Relaxed point defects in InAl3Sb4 (P-43m)

Each is one defect in a periodic cell, named by the atoms that it adds and removes. Nearby atoms may have rearranged, and its site needn't be the most stable one. Unless it was free, the lattice is the bulk crystal's, which may come from another functional.

Mn in place of one Al atom (Al17In6MnSb24, charge +4, atomic moments summing to 3.7 μB), loosely relaxed in r2SCAN+rVV10:
48
Lattice="-6.2446 -6.2446 6.2446 -6.2446 6.2446 6.2446 -6.2446 0 -12.4892" pbc="T T T"
Sb -7.954 1.695 -7.918
Sb -10.883 -1.626 -7.832
Al -9.301 -3.091 -6.258
In -6.202 0.087 -6.341
In -12.521 -6.157 -6.16
In -12.49 -0.074 -6.189
Al -9.434 3.155 -6.225
Sb -7.802 -1.544 -4.681
Sb -10.8 -4.535 -4.555
Sb -10.906 1.614 -4.624
Al -9.325 0.023 -3.179
Mn -12.5 -3.11 -3.111
Al -15.648 0.012 -3.072
Al -3.123 -0.005 -3.128
Al -12.493 3.145 -3.125
Al -6.253 3.112 -3.133
Sb -10.792 -1.68 -1.689
Sb -7.788 -4.628 -1.617
Sb -4.623 -1.637 -1.625
Sb -14.083 1.616 -1.622
Sb -7.865 1.625 -1.599
Sb -10.86 4.652 -1.629
In -12.484 -0.072 -0.067
Al -9.31 -3.163 -0.01
In -6.255 -0.048 -0.039
Al -9.379 3.128 -0.008
Sb -10.865 -4.608 1.617
Sb -14.098 -1.617 1.593
Sb -7.858 -1.631 1.633
Sb -1.632 -1.59 1.62
Sb -10.862 1.561 1.571
Sb -4.707 1.612 1.631
Sb -7.873 4.614 1.638
Al -6.227 -3.142 3.129
Al -15.563 -0.013 3.139
Al -9.366 -0.025 3.124
Al -3.172 -0.022 3.102
Al -12.461 3.114 3.05
Al -6.276 3.117 3.188
Sb -7.885 -4.609 4.63
Sb -10.887 -1.627 4.626
Sb -7.874 1.561 4.676
Al -9.425 -3.166 6.247
Al -9.351 3.115 6.249
In -12.474 -0.05 6.267
Sb -7.943 -1.681 7.926
Sb -10.873 1.617 7.854
Sb -10.934 -1.546 10.926

Mn in place of one Al atom (Al17In6MnSb24, charge +2, atomic moments summing to 2.8 μB), loosely relaxed in r2SCAN+rVV10:
48
Lattice="-6.2446 -6.2446 6.2446 -6.2446 6.2446 6.2446 -6.2446 0 -12.4892" pbc="T T T"
Sb -7.933 1.667 -7.899
Sb -10.887 -1.629 -7.843
Sb -10.915 4.676 -7.807
Al -9.319 -3.094 -6.263
In -6.193 0.061 -6.309
In -12.542 -6.183 -6.19
In -12.494 -0.06 -6.203
Al -9.419 3.15 -6.217
Sb -7.82 -1.565 -4.681
Sb -10.82 -4.57 -4.576
Sb -10.902 1.595 -4.624
Al -9.316 0.029 -3.159
Mn -12.496 -3.122 -3.113
Al -3.123 -0.006 -3.126
Al -12.493 3.132 -3.123
Al -6.239 3.118 -3.127
Sb -10.798 -1.674 -1.676
Sb -7.808 -4.622 -1.617
Sb -4.622 -1.627 -1.631
Sb -14.085 1.601 -1.616
Sb -7.847 1.627 -1.607
Sb -10.86 4.636 -1.63
Al -9.31 -3.155 0.021
In -12.486 -0.059 -0.049
In -6.248 -0.034 -0.025
Al -9.364 3.122 0.004
Sb -10.864 -4.618 1.611
Sb -14.094 -1.622 1.599
Sb -7.85 -1.602 1.619
Sb -1.631 -1.607 1.626
Sb -10.865 1.572 1.573
Sb -4.684 1.623 1.62
Sb -7.862 4.622 1.629
Al -6.253 -3.13 3.124
Al -15.563 -0.007 3.148
Al -9.368 -0.01 3.12
Al -3.173 -0.01 3.097
Al -12.473 3.119 3.067
Al -6.271 3.122 3.177
Sb -7.877 -4.616 4.634
Sb -10.881 -1.607 4.62
Sb -7.871 1.57 4.671
Al -9.424 -3.151 6.229
Al -9.372 3.115 6.243
In -12.482 -0.033 6.259
Sb -7.935 -1.669 7.922
Sb -10.889 1.622 7.852
Al -9.418 0.026 9.405

Mn in place of one Al atom (Al17In6MnSb24, atomic moments summing to 3.8 μB), relaxed in r2SCAN+rVV10:
48
Lattice="-6.2446 -6.2446 6.2446 -6.2446 6.2446 6.2446 -6.2446 0 -12.4892" pbc="T T T"
Sb -7.857 -1.574 -10.852
Sb -10.849 -1.608 -7.85
Sb -7.925 1.697 -7.823
Al -9.291 -3.131 -6.298
In -6.236 0.058 -6.288
In -12.494 -6.185 -6.211
In -12.514 -0.076 -6.214
Al -9.445 3.123 -6.184
Sb -10.821 -4.546 -4.658
Sb -7.822 -1.595 -4.67
Sb -10.919 1.564 -4.603
Mn -12.493 -3.133 -3.116
Al -9.361 -0.038 -3.127
Al -3.123 -0.007 -3.126
Al -12.491 3.13 -3.123
Al -6.271 3.117 -3.145
Sb -7.825 -4.622 -1.601
Sb -10.812 -1.698 -1.596
Sb -4.623 -1.624 -1.612
Sb -14.063 1.566 -1.643
Sb -7.87 1.601 -1.625
Sb -10.872 4.666 -1.638
In -12.46 -0.07 -0.034
In -6.253 -0.01 -0.014
Al -9.377 3.132 -0.024
Al -9.304 -3.128 0.051
Sb -10.868 -4.626 1.614
Sb -14.125 -1.6 1.608
Sb -7.828 -1.602 1.647
Sb -10.875 1.596 1.581
Sb -4.67 1.621 1.601
Sb -7.863 4.623 1.607
Al -6.226 -3.123 3.144
Al -9.37 0.009 3.122
Al -15.599 0.053 3.113
Al -3.138 0.052 3.129
Al -12.474 3.122 3.101
Al -6.27 3.117 3.146
Sb -7.871 -4.626 4.628
Sb -10.909 -1.608 4.596
Sb -7.865 1.591 4.671
Sb -4.672 4.643 4.665
Al -9.432 -3.13 6.197
In -12.477 -0.006 6.252
Al -9.359 3.135 6.273
Sb -7.927 -1.699 7.846
Sb -10.867 1.606 7.872
Al -9.379 -0.037 9.371

Mn in place of one Al atom (Al17In6MnSb24, charge -2, atomic moments summing to 4.1 μB), relaxed in r2SCAN+rVV10:
48
Lattice="-6.2446 -6.2446 6.2446 -6.2446 6.2446 6.2446 -6.2446 0 -12.4892" pbc="T T T"
Sb -7.86 -1.601 -10.867
Al -9.386 -0.008 -9.332
Sb -7.886 1.618 -7.869
Sb -10.88 -1.636 -7.829
In -6.29 -0.004 -6.269
Al -9.384 3.081 -6.255
Al -9.355 -3.168 -6.231
Sb -10.858 -4.618 -4.607
Sb -7.86 -1.622 -4.62
Sb -10.89 1.608 -4.621
Mn -12.497 -3.117 -3.114
Al -6.253 -3.125 -3.112
Al -9.359 0.012 -3.101
Al -3.126 0.01 -3.122
Al -12.494 3.116 -3.121
Sb -7.856 -4.645 -1.602
Sb -10.829 -1.633 -1.63
Sb -4.633 -1.603 -1.612
Sb -14.095 1.604 -1.62
Sb -7.847 1.638 -1.611
Sb -10.871 4.642 -1.627
Al -9.356 -3.101 0.008
In -18.683 0.001 0.023
In -12.446 -0.029 -0.037
In -6.256 -0.001 0
Al -9.378 3.141 -0.002
Sb -10.879 -4.643 1.59
Sb -14.096 -1.63 1.577
Sb -7.856 -1.598 1.639
Sb -10.889 1.622 1.608
Sb -4.633 1.602 1.604
Sb -7.861 4.643 1.616
Al -12.487 -3.119 3.092
Al -15.592 -0.006 3.083
Al -9.371 0.027 3.123
Al -6.243 3.119 3.113
Al -6.258 -3.118 3.152
Sb -10.885 -1.605 4.605
Sb -7.848 1.619 4.637
Sb -4.631 4.622 4.615
Sb -7.86 -4.646 4.655
Al -9.377 -3.1 6.237
In -12.478 -0.005 6.245
Al -9.359 3.139 6.249
In -6.278 -0.029 6.275
Sb -7.902 -1.627 7.869
Sb -10.895 1.641 7.857
Al -9.377 0.013 9.341

Mn in place of one Al atom (Al17In6MnSb24, charge -1, atomic moments summing to 4.4 μB), relaxed in r2SCAN+rVV10:
48
Lattice="-6.2446 -6.2446 6.2446 -6.2446 6.2446 6.2446 -6.2446 0 -12.4892" pbc="T T T"
Sb -7.859 -1.6 -10.868
Al -9.385 -0.011 -9.332
Sb -7.889 1.601 -7.854
Sb -10.882 -1.635 -7.829
In -6.276 -0.002 -6.262
Al -9.352 -3.163 -6.236
Al -9.385 3.083 -6.246
Sb -10.854 -4.642 -4.63
Sb -7.858 -1.614 -4.625
Sb -10.894 1.598 -4.622
Mn -12.494 -3.126 -3.118
Al -6.252 -3.123 -3.116
Al -9.357 0.01 -3.1
Al -3.126 0.009 -3.124
Al -12.492 3.119 -3.122
Sb -7.86 -4.638 -1.607
Sb -10.837 -1.614 -1.615
Sb -4.632 -1.609 -1.612
Sb -14.091 1.598 -1.622
Sb -7.84 1.633 -1.612
Sb -10.872 4.644 -1.623
Al -9.355 -3.096 0.006
In -18.703 0.001 0.011
In -12.458 -0.023 -0.025
In -6.248 0.001 0.002
Al -9.373 3.133 -0.005
Sb -10.875 -4.639 1.59
Sb -14.094 -1.63 1.584
Sb -7.852 -1.602 1.635
Sb -10.888 1.622 1.607
Sb -4.632 1.607 1.61
Sb -7.858 4.639 1.611
Al -12.482 -3.121 3.096
Al -6.259 -3.121 3.15
Al -15.595 -0.009 3.086
Al -9.369 0.026 3.121
Al -6.243 3.123 3.116
Sb -10.882 -1.605 4.608
Sb -7.851 1.624 4.636
Sb -4.633 4.626 4.626
Sb -7.868 -4.639 4.654
Al -9.382 -3.095 6.243
In -12.483 0.001 6.239
In -6.275 -0.024 6.261
Al -9.364 3.133 6.253
Sb -7.896 -1.61 7.86
Sb -10.898 1.634 7.859
Al -9.381 0.007 9.344

Mn in place of one Al atom (Al17In6MnSb24, charge +1, atomic moments summing to 3.3 μB), loosely relaxed in r2SCAN+rVV10:
48
Lattice="-6.2446 -6.2446 6.2446 -6.2446 6.2446 6.2446 -6.2446 0 -12.4892" pbc="T T T"
Sb -7.878 -1.593 -10.85
Sb -7.961 1.681 -7.886
Sb -10.885 -1.632 -7.836
Al -9.301 -3.108 -6.272
In -6.201 0.075 -6.329
In -12.533 -6.168 -6.169
In -12.504 -0.083 -6.182
Al -9.441 3.143 -6.209
Sb -7.807 -1.562 -4.695
Sb -10.791 -4.56 -4.586
Sb -10.913 1.593 -4.62
Al -9.314 0.025 -3.171
Mn -12.493 -3.144 -3.11
Al -3.122 -0.004 -3.124
Al -12.493 3.137 -3.121
Al -6.239 3.113 -3.132
Sb -10.779 -1.668 -1.68
Sb -7.795 -4.636 -1.623
Sb -4.624 -1.628 -1.629
Sb -14.073 1.595 -1.622
Sb -7.854 1.619 -1.618
Sb -10.855 4.648 -1.642
In -12.476 -0.082 -0.069
Al -9.301 -3.157 0.001
In -6.253 -0.019 -0.023
Al -9.367 3.127 -0.007
Sb -10.859 -4.617 1.599
Sb -14.093 -1.627 1.593
Sb -7.851 -1.608 1.613
Sb -10.87 1.569 1.564
Sb -4.696 1.607 1.621
Sb -7.86 4.622 1.625
Al -6.257 -3.129 3.129
Al -15.55 0.003 3.127
Al -9.369 -0.01 3.119
Al -3.185 0.002 3.116
Al -12.468 3.124 3.067
Al -6.275 3.121 3.175
Sb -7.881 -4.611 4.647
Sb -10.882 -1.614 4.624
Sb -7.87 1.567 4.681
Sb -4.688 4.68 4.689
Al -9.432 -3.149 6.251
In -12.476 -0.019 6.256
Al -9.369 3.125 6.256
Sb -7.95 -1.667 7.935
Sb -10.886 1.619 7.864
Al -9.422 0.024 9.412
